Relaxed structures from a DFT study of these cases:
- aniline adsorbed on β-Si3N4(0001) with 6.0 Si-H and 6.0 NH per nm²
- the reaction aniline → NHPh* + H* (by N-H scission, opening one of the surface's Si-N bonds) on β-Si3N4(0001) with 6.0 Si-H and 6.0 NH per nm²
- the reaction Si-H* + aniline → Si-NHPh* + H2 on β-Si3N4(0001) with 6.0 Si-H and 6.0 NH per nm²

They can include metastable forms and reference structures, such as a clean host or a free molecule. Learned potentials proposed many of the starting structures, and made any amorphous part.

A slab (C6H41N61Si45), relaxed in r2SCAN+rVV10 with the first 60 atoms held:
153
Lattice="13.1581 0 0 -6.5791 11.3953 0 0 0 27.5" pbc="T T F"
H 10.907 0.976 6
H 6.859 1.361 6
H 1.971 1.461 6
H 4.328 4.775 6
H 0.28 5.159 6
H 8.55 5.26 6
H -2.251 8.573 6
H 6.859 8.958 6
H 1.971 9.058 6
H 4.546 1.866 6.36
H -0.657 2.727 6.36
H 9.268 3.005 6.359
H -2.033 5.664 6.36
H 5.922 6.525 6.36
H 2.69 6.803 6.359
H 4.546 9.463 6.36
H -0.657 10.323 6.36
H -3.89 10.602 6.359
N 8.772 0 7.197
Si 10.487 0.212 7.197
Si 7.731 1.378 7.197
Si 1.52 2.207 7.197
N -0.203 2.392 7.197
N 4.609 2.426 7.197
N 8.752 2.779 7.197
N 2.193 3.798 7.197
Si 3.908 4.011 7.197
Si 1.152 5.177 7.197
Si 8.099 6.006 7.197
N -1.97 6.225 7.197
N 6.376 6.19 7.197
N 2.173 6.577 7.197
N -4.386 7.597 7.197
Si -2.672 7.809 7.197
Si 7.731 8.975 7.197
Si 1.52 9.804 7.197
N -0.203 9.989 7.197
N 4.609 10.023 7.197
N -4.406 10.375 7.197
N 4.386 0 8.649
N 10.985 1.02 8.649
N 1.97 1.372 8.649
N 6.782 1.406 8.649
Si 5.059 1.591 8.649
Si -1.152 2.42 8.649
Si 9.251 3.586 8.649
N -2.193 3.798 8.649
N 4.406 4.818 8.649
N 0.203 5.205 8.649
N 8.549 5.171 8.649
Si -1.52 5.39 8.649
Si 5.427 6.218 8.649
Si 2.672 7.384 8.649
N 4.386 7.597 8.649
N -2.173 8.617 8.649
N 1.97 8.969 8.649
N 6.782 9.003 8.649
Si 5.059 9.188 8.649
Si -1.152 10.017 8.649
Si -3.908 11.183 8.649
N 8.765 0.003 10.116
Si 10.484 0.202 10.094
Si 7.732 1.392 10.106
Si 1.509 2.211 10.093
N -0.216 2.394 10.102
N 4.62 2.412 10.101
N 8.76 2.792 10.103
N 2.195 3.797 10.114
Si 3.912 3.998 10.093
Si 1.162 5.184 10.094
Si 8.09 6.011 10.094
N -1.961 6.216 10.101
N 6.361 6.19 10.104
N 2.186 6.586 10.103
N -4.385 7.598 10.11
Si -2.669 7.801 10.095
Si 7.739 8.982 10.094
Si 1.506 9.809 10.094
N -0.221 9.993 10.103
N 4.612 10.009 10.103
N -4.399 10.389 10.103
N 10.966 1.021 11.529
N 1.973 1.388 11.536
N 4.394 4.812 11.536
N 0.216 5.192 11.533
N 8.564 5.19 11.532
N -2.192 8.618 11.534
N 1.976 8.981 11.53
N 6.793 8.984 11.533
N 6.79 1.412 11.568
Si 5.069 1.589 11.567
Si -1.164 2.407 11.562
Si 9.257 3.608 11.56
Si -1.499 5.396 11.564
Si 5.422 6.203 11.57
Si 2.666 7.399 11.567
Si 5.077 9.187 11.567
Si -1.16 10.002 11.572
Si -3.921 11.196 11.569
N 4.382 0.001 11.684
N -2.183 3.807 11.662
N 4.388 7.595 11.682
N 8.747 2.739 12.939
N 4.608 10.088 12.95
Si 10.483 0.255 13.006
Si 7.739 1.36 13.023
Si 1.539 2.198 13.005
N -0.161 2.363 12.955
N 4.538 2.472 12.951
Si 3.869 4.059 13
Si 1.112 5.157 13.011
Si 8.146 5.995 13.008
N 6.438 6.157 12.955
N -1.974 6.29 12.95
N 2.127 6.537 12.953
Si -2.678 7.853 13.012
Si 7.702 8.943 13.007
Si 1.556 9.796 12.998
N -0.147 9.972 12.955
N -4.46 10.338 12.955
N 2.2 11.394 13.14
N 2.172 3.8 13.163
N -4.384 7.597 13.157
H 4.18 1.84 13.66
H -0.536 10.49 13.736
H -0.621 2.68 13.798
H 9.186 3.023 13.805
H -2.016 5.736 13.796
H 5.987 6.498 13.794
H 2.612 6.792 13.803
H 4.57 9.538 13.798
H -3.925 10.544 13.789
H 10.947 1.031 14.175
H 2 1.4 14.165
H 4.358 4.836 14.162
H 0.196 5.179 14.172
H 8.59 5.191 14.169
H -2.209 8.638 14.172
H 2.017 9.003 14.162
H 6.782 8.953 14.167
H 6.044 2.152 14.301
N 6.753 1.441 14.453
C 7.359 1.627 15.713
H 1.818 11.142 15.734
H 6.457 3.554 16.01
C 8.202 0.663 16.275
C 7.104 2.796 16.442
C 8.777 0.874 17.522
C 7.669 2.991 17.694
H 9.426 0.113 17.94
C 8.517 2.035 18.241
H 7.452 3.902 18.241
H 8.963 2.189 19.215

A slab (C6H41N61Si45), relaxed in r2SCAN+rVV10 with the first 60 atoms held:
153
Lattice="13.1581 0 0 -6.5791 11.3953 0 0 0 27.5" pbc="T T F"
H 10.907 0.976 6
H 6.859 1.361 6
H 1.971 1.461 6
H 4.328 4.775 6
H 0.28 5.159 6
H 8.55 5.26 6
H -2.251 8.573 6
H 6.859 8.958 6
H 1.971 9.058 6
H 4.546 1.866 6.36
H -0.657 2.727 6.36
H 9.268 3.005 6.359
H -2.033 5.664 6.36
H 5.922 6.525 6.36
H 2.69 6.803 6.359
H 4.546 9.463 6.36
H -0.657 10.323 6.36
H -3.89 10.602 6.359
N 8.772 0 7.197
Si 10.487 0.212 7.197
Si 7.731 1.378 7.197
Si 1.52 2.207 7.197
N -0.203 2.392 7.197
N 4.609 2.426 7.197
N 8.752 2.779 7.197
N 2.193 3.798 7.197
Si 3.908 4.011 7.197
Si 1.152 5.177 7.197
Si 8.099 6.006 7.197
N -1.97 6.225 7.197
N 6.376 6.19 7.197
N 2.173 6.577 7.197
N -4.386 7.597 7.197
Si -2.672 7.809 7.197
Si 7.731 8.975 7.197
Si 1.52 9.804 7.197
N -0.203 9.989 7.197
N 4.609 10.023 7.197
N -4.406 10.375 7.197
N 4.386 0 8.649
N 10.985 1.02 8.649
N 1.97 1.372 8.649
N 6.782 1.406 8.649
Si 5.059 1.591 8.649
Si -1.152 2.42 8.649
Si 9.251 3.586 8.649
N -2.193 3.798 8.649
N 4.406 4.818 8.649
N 0.203 5.205 8.649
N 8.549 5.171 8.649
Si -1.52 5.39 8.649
Si 5.427 6.218 8.649
Si 2.672 7.384 8.649
N 4.386 7.597 8.649
N -2.173 8.617 8.649
N 1.97 8.969 8.649
N 6.782 9.003 8.649
Si 5.059 9.188 8.649
Si -1.152 10.017 8.649
Si -3.908 11.183 8.649
N 8.766 0.003 10.115
Si 10.484 0.202 10.094
Si 7.733 1.391 10.105
Si 1.509 2.211 10.094
N -0.217 2.393 10.102
N 4.62 2.412 10.101
N 8.76 2.792 10.103
N 2.195 3.797 10.114
Si 3.912 3.998 10.093
Si 1.162 5.184 10.094
Si 8.09 6.011 10.094
N -1.962 6.215 10.101
N 6.361 6.19 10.104
N 2.187 6.586 10.103
N -4.385 7.598 10.111
Si -2.669 7.801 10.095
Si 7.739 8.982 10.094
Si 1.506 9.809 10.093
N -0.221 9.993 10.102
N 4.612 10.009 10.103
N -4.399 10.389 10.103
N 10.965 1.021 11.531
N 1.975 1.389 11.535
N 4.394 4.813 11.536
N 0.216 5.192 11.533
N 8.563 5.19 11.532
N -2.191 8.618 11.534
N 1.976 8.98 11.529
N 6.793 8.984 11.533
N 6.79 1.409 11.565
Si 5.07 1.589 11.568
Si -1.164 2.406 11.563
Si 9.256 3.607 11.56
Si -1.499 5.395 11.564
Si 5.422 6.203 11.57
Si 2.666 7.398 11.567
Si 5.077 9.187 11.568
Si -1.159 10.002 11.572
Si -3.919 11.197 11.569
N 4.383 0.001 11.685
N -2.184 3.806 11.664
N 4.389 7.595 11.683
N 8.741 2.739 12.938
Si 10.481 0.255 13.008
Si 7.737 1.357 13.02
Si 1.542 2.197 13.005
N -0.159 2.362 12.955
N 4.548 2.476 12.953
Si 3.872 4.058 13.001
Si 1.113 5.155 13.011
Si 8.147 5.996 13.006
N 6.438 6.157 12.955
N -1.975 6.289 12.951
N 2.127 6.537 12.952
Si -2.678 7.853 13.012
Si 7.702 8.944 13.007
Si 1.557 9.795 12.996
N -0.146 9.972 12.955
N 4.607 10.088 12.95
N -4.459 10.339 12.955
N 2.198 11.393 13.14
N 2.175 3.799 13.162
N -4.383 7.598 13.158
H 4.219 1.846 13.677
H -0.534 10.498 13.732
H -0.62 2.673 13.8
H 9.19 3.014 13.803
H -2.022 5.733 13.794
H 5.99 6.513 13.79
H 2.621 6.784 13.8
H 4.565 9.537 13.798
H -3.927 10.547 13.79
H 10.944 1.033 14.176
H 2.001 1.399 14.166
H 4.358 4.837 14.163
H 0.198 5.177 14.172
H 8.593 5.192 14.167
H -2.208 8.638 14.173
H 2.018 9 14.159
H 6.783 8.954 14.167
H 6.099 2.194 14.348
N 6.76 1.431 14.461
C 7.437 1.556 15.698
H 1.51 10.906 15.768
H 6.93 3.629 15.938
C 8.104 0.469 16.271
C 7.44 2.779 16.381
C 8.77 0.612 17.48
C 8.095 2.909 17.598
H 2.703 11.152 17.907
H 8.082 3.864 18.111
C 8.772 1.829 18.151
H 9.29 1.932 19.097
